Relaxed surfaces of RhTa8 (R-3)

Miller indices refer to the conventional cell with roughly a = 8.0 Å, c = 8.5 Å. A slab's termination, or an adsorbate's site, needn't be the most stable one. Unless it was free, the lattice is the bulk crystal's, which may come from another functional.

A (10-10) slab (4 Rh and 32 Ta atoms), relaxed in r2SCAN:
36
Lattice="8.0228 0 0 0 8.4578 0 0 0 21.8966" pbc="T T F"
Ta 3.973 0.01 7.548
Ta 1.328 1.887 7.541
Ta 6.678 3.756 7.499
Ta 6.693 6.582 7.499
Ta 1.347 7.511 7.499
Ta 6.678 0.928 7.552
Ta 1.299 4.733 7.56
Ta 4.06 5.59 7.564
Rh 4.007 2.815 7.745
Ta 2.631 0.908 9.806
Ta 5.355 1.884 9.764
Ta 8.021 2.837 9.79
Ta 2.691 3.739 9.78
Ta 5.411 4.737 9.806
Rh 0.017 5.642 9.795
Ta 2.676 6.57 9.761
Ta 5.331 7.522 9.765
Ta 8.01 8.43 9.79
Ta 6.623 0.902 12.091
Ta 1.32 1.899 12.117
Ta 4.013 2.802 12.107
Ta 6.679 3.754 12.133
Ta 1.38 4.73 12.09
Ta 4.024 5.666 12.106
Ta 6.703 6.575 12.132
Ta 1.336 7.526 12.135
Rh 3.994 8.455 12.102
Rh 0.005 2.823 14.152
Ta 7.975 0.048 14.333
Ta 2.713 0.905 14.336
Ta 5.356 4.71 14.344
Ta 0.039 5.629 14.349
Ta 5.356 1.883 14.397
Ta 2.684 3.752 14.356
Ta 2.664 6.586 14.398
Ta 5.341 7.514 14.397

A (10-10) slab with H added as an adsorbate (1 H, 4 Rh and 32 Ta atoms), relaxed in r2SCAN with the first 18 atoms held:
37
Lattice="8.0228 0 0 0 8.4578 0 0 0 21.8966" pbc="T T F"
Ta 6.678 3.756 6.249
Ta 6.693 6.582 6.249
Ta 1.347 7.511 6.249
Ta 3.973 0.01 6.298
Ta 6.678 0.928 6.302
Ta 1.328 1.887 6.291
Ta 1.299 4.733 6.31
Ta 4.06 5.59 6.314
Rh 4.007 2.815 6.495
Ta 5.355 1.884 8.514
Ta 8.021 2.837 8.54
Ta 2.691 3.739 8.53
Rh 0.017 5.642 8.545
Ta 2.676 6.57 8.511
Ta 5.331 7.522 8.515
Ta 8.01 8.43 8.54
Ta 2.631 0.908 8.556
Ta 5.411 4.737 8.556
Ta 6.623 0.905 10.841
Ta 1.378 4.731 10.829
Rh 3.983 8.453 10.839
Ta 1.319 1.9 10.868
Ta 4.021 2.804 10.867
Ta 6.685 3.753 10.883
Ta 4.019 5.668 10.862
Ta 6.699 6.58 10.881
Ta 1.33 7.52 10.885
Rh 8.021 2.814 12.911
Ta 7.973 0.047 13.08
Ta 2.722 0.901 13.058
Ta 2.701 3.769 13.138
Ta 5.374 4.754 13.099
Ta 0.052 5.617 13.087
Ta 5.368 1.916 13.183
Ta 2.665 6.573 13.153
Ta 5.342 7.534 13.153
H 3.619 2.258 14.194

A (10-10) slab with H added as an adsorbate (1 H, 4 Rh and 32 Ta atoms), relaxed in r2SCAN with the first 18 atoms held:
37
Lattice="8.0228 0 0 0 8.4578 0 0 0 21.8966" pbc="T T F"
Ta 6.678 3.756 6.249
Ta 6.693 6.582 6.249
Ta 1.347 7.511 6.249
Ta 3.973 0.01 6.298
Ta 6.678 0.928 6.302
Ta 1.328 1.887 6.291
Ta 1.299 4.733 6.31
Ta 4.06 5.59 6.314
Rh 4.007 2.815 6.495
Ta 5.355 1.884 8.514
Ta 8.021 2.837 8.54
Ta 2.691 3.739 8.53
Rh 0.017 5.642 8.545
Ta 2.676 6.57 8.511
Ta 5.331 7.522 8.515
Ta 8.01 8.43 8.54
Ta 2.631 0.908 8.556
Ta 5.411 4.737 8.556
Ta 6.621 0.899 10.841
Ta 4.021 5.667 10.849
Rh 4 0.005 10.854
Ta 1.323 1.898 10.87
Ta 4.012 2.798 10.854
Ta 6.676 3.756 10.884
Ta 1.376 4.723 10.85
Ta 6.699 6.576 10.882
Ta 1.338 7.524 10.882
Rh 8.005 2.789 12.902
Ta 7.985 0.047 13.075
Ta 2.73 0.931 13.091
Ta 5.357 1.883 13.147
Ta 2.687 3.756 13.142
Ta 5.357 4.722 13.084
Ta 0.023 5.627 13.136
Ta 2.67 6.585 13.121
Ta 5.357 7.518 13.159
H 1.734 5.239 14.221

A (10-10) slab with H added as an adsorbate (1 H, 4 Rh and 32 Ta atoms), relaxed in r2SCAN with the first 18 atoms held:
37
Lattice="8.0228 0 0 0 8.4578 0 0 0 21.8966" pbc="T T F"
Ta 6.678 3.756 6.249
Ta 6.693 6.582 6.249
Ta 1.347 7.511 6.249
Ta 3.973 0.01 6.298
Ta 6.678 0.928 6.302
Ta 1.328 1.887 6.291
Ta 1.299 4.733 6.31
Ta 4.06 5.59 6.314
Rh 4.007 2.815 6.495
Ta 5.355 1.884 8.514
Ta 8.021 2.837 8.54
Ta 2.691 3.739 8.53
Rh 0.017 5.642 8.545
Ta 2.676 6.57 8.511
Ta 5.331 7.522 8.515
Ta 8.01 8.43 8.54
Ta 2.631 0.908 8.556
Ta 5.411 4.737 8.556
Ta 6.625 0.909 10.85
Ta 1.371 4.734 10.837
Rh 3.996 0.002 10.857
Ta 1.319 1.907 10.858
Ta 4.006 2.804 10.866
Ta 6.679 3.761 10.885
Ta 4.019 5.67 10.857
Ta 6.696 6.588 10.885
Ta 1.337 7.53 10.889
Rh 0.03 2.841 12.908
Ta 7.993 0.07 13.082
Ta 2.746 0.903 13.117
Ta 5.402 1.941 13.141
Ta 2.655 3.737 13.123
Ta 5.331 4.729 13.098
Ta 8.021 5.633 13.113
Ta 2.647 6.556 13.139
Ta 5.366 7.52 13.191
H 3.636 7.93 14.211
